Relaxed structures: Fdd2 Sr3P4(110) on I41/a BaWO4(001)

1 cell of Sr3P4(110) on 2 of BaWO4(001), with [001] along [100]; the film is strained by −0.1% and −3.9% in the plane and +1.4% along its normal. The learned potential PET-MAD placed the film on the substrate, for up to three pairs of terminations. DFT then relaxed up to 6 Å on each side of the interface, with the rest of the substrate held and the rest of the film rigid, and the same atoms of each slab alone.

The interface (12 Ba, 48 O, 32 P, 24 Sr and 12 W atoms), relaxed in r2SCAN+rVV10:
128
Lattice="5.609 0 0 0 11.2181 0 0 0 56" pbc="T T F"
O 4.385 2.014 7.493
O 1.208 3.602 7.493
O 4.385 7.623 7.493
O 1.208 9.211 7.493
Ba 2.805 5.607 8.413
Ba 2.805 11.217 8.413
W 5.605 2.802 8.498
W 5.605 8.411 8.498
O 0.81 1.493 9.432
O 4.795 4.106 9.443
O 0.81 7.102 9.432
O 4.795 9.715 9.443
O 3.533 1.507 10.569
O 2.076 4.098 10.567
O 3.533 7.116 10.569
O 2.076 9.707 10.567
Ba 0.001 0 11.555
W 2.805 2.803 11.557
Ba 0.001 5.609 11.555
W 2.805 8.412 11.557
O 1.509 2.088 12.554
O 4.1 3.521 12.554
O 1.509 7.697 12.554
O 4.1 9.13 12.554
O 4.1 0.717 13.695
O 1.509 4.892 13.695
O 4.1 6.326 13.695
O 1.509 10.501 13.695
W 2.804 0 14.694
Ba 0 2.804 14.694
W 2.804 5.609 14.694
Ba 0 8.414 14.694
O 2.088 1.295 15.694
O 3.521 4.314 15.694
O 2.088 6.904 15.694
O 3.521 9.923 15.694
O 4.892 1.295 16.835
O 0.717 4.314 16.835
O 4.892 6.904 16.835
O 0.717 9.923 16.835
W 0 0 17.834
Ba 2.804 2.804 17.834
W 0 5.609 17.834
Ba 2.804 8.414 17.834
O 1.295 0.717 18.834
O 4.314 4.892 18.834
O 1.295 6.326 18.834
O 4.314 10.501 18.834
O 4.314 2.088 19.975
O 1.295 3.521 19.975
O 4.314 7.697 19.975
O 1.295 9.13 19.975
W 0.008 2.782 20.964
Ba 2.849 5.563 20.966
W 0.007 8.405 20.981
Ba 2.805 11.215 20.987
O 0.797 7.091 21.901
O 0.607 1.465 22.006
O 4.937 4.076 21.971
O 4.859 9.667 22.008
O 3.734 7.121 22.93
O 1.944 9.606 22.897
O 2.317 3.972 23.331
O 3.052 1.099 23.513
W 2.921 8.44 23.841
Ba 0.207 5.612 24.032
Ba 0.18 0.002 24.325
W 2.961 2.663 24.363
O 4.649 2.951 24.872
O 4.026 9.38 24.889
O 1.796 7.71 24.976
O 1.87 2.432 25.756
P 4.599 5.976 26.67
Sr 5.452 3.183 27.219
Sr 3.405 8.627 27.209
P 4.87 0.211 28.003
P 0.595 9.667 27.959
P 3.282 5.587 28.323
Sr 0.572 6.5 29.119
Sr 2.089 0.677 29.28
P 4.875 1.54 29.907
P 0.714 3.219 30.068
P 3.397 7.104 30.075
Sr 4.914 9.756 30.921
Sr 3.515 4.13 31
P 4.845 6.828 31.778
P 2.065 10.492 32.088
Sr 0.664 1.929 32.84
Sr 2.077 7.498 32.825
P 3.444 2.804 33.795
P 2.057 4.529 33.822
P 0.657 10.166 33.785
Sr 4.867 5.267 34.709
Sr 3.47 10.881 34.708
P 0.658 0.372 35.629
P 2.06 6.012 35.602
P 3.445 7.737 35.614
Sr 2.078 3.038 36.593
Sr 0.663 8.613 36.576
P 2.052 0.039 37.327
P 4.856 3.805 37.683
Sr 4.881 0.805 38.416
Sr 3.469 6.454 38.431
P 3.461 3.473 39.376
P 0.639 7.329 39.386
P 4.862 9.055 39.413
Sr 0.665 4.188 40.3
Sr 2.062 9.792 40.3
P 0.64 1.044 41.205
P 3.463 4.898 41.221
P 4.864 10.537 41.193
Sr 3.468 1.92 42.167
Sr 4.883 7.563 42.184
P 4.856 4.565 42.918
P 2.065 8.263 43.224
Sr 2.087 5.313 44.016
Sr 0.679 10.903 43.998
P 0.633 7.959 44.909
P 3.506 0.613 45.02
P 2.058 2.303 45.033
Sr 4.888 3.191 45.658
Sr 3.419 8.599 45.912
P 3.412 5.463 46.841
P 0.53 9.378 46.775
P 2.123 3.654 46.929
Sr 2.087 0.62 47.623
Sr 0.691 6.438 47.705
P 1.887 9.038 48.46

The strained slab of Fdd2 Sr3P4(110) alone (32 P and 24 Sr atoms), relaxed in r2SCAN+rVV10:
56
Lattice="5.609 0 0 0 11.2181 0 0 0 35.84" pbc="T T F"
P 4.71 5.943 6.963
Sr 3.488 8.55 7.686
Sr 4.876 3.169 7.782
P 4.907 0.118 8.493
P 0.591 9.525 8.55
P 3.323 5.636 8.62
Sr 0.597 6.395 9.517
Sr 2.066 0.564 9.759
P 4.846 1.464 10.377
P 0.701 3.143 10.366
P 3.424 7.019 10.493
Sr 3.486 4.103 11.414
Sr 4.894 9.659 11.395
P 4.864 6.742 12.21
P 2.057 10.439 12.522
Sr 2.069 7.443 13.24
Sr 0.656 1.873 13.256
P 3.436 2.749 14.211
P 2.05 4.474 14.238
P 0.649 10.111 14.201
Sr 4.859 5.212 15.125
Sr 3.462 10.825 15.124
P 0.65 0.317 16.045
P 2.052 5.956 16.018
P 3.437 7.681 16.029
Sr 2.071 2.982 17.009
Sr 0.656 8.557 16.991
P 2.044 11.202 17.742
P 4.848 3.75 18.098
Sr 4.874 0.75 18.831
Sr 3.461 6.399 18.847
P 3.454 3.418 19.792
P 0.632 7.274 19.802
P 4.854 8.999 19.829
Sr 0.657 4.133 20.715
Sr 2.055 9.737 20.716
P 0.633 0.988 21.62
P 3.455 4.842 21.636
P 4.856 10.482 21.609
Sr 3.46 1.864 22.582
Sr 4.875 7.507 22.6
P 4.848 4.509 23.333
P 2.057 8.208 23.64
Sr 2.08 5.258 24.431
Sr 0.671 10.847 24.414
P 0.625 7.903 25.324
P 3.499 0.558 25.435
P 2.051 2.248 25.449
Sr 4.88 3.136 26.074
Sr 3.412 8.544 26.327
P 0.522 9.323 27.191
P 2.115 3.598 27.345
P 3.405 5.408 27.256
Sr 2.079 0.565 28.038
Sr 0.683 6.382 28.12
P 1.879 8.982 28.876
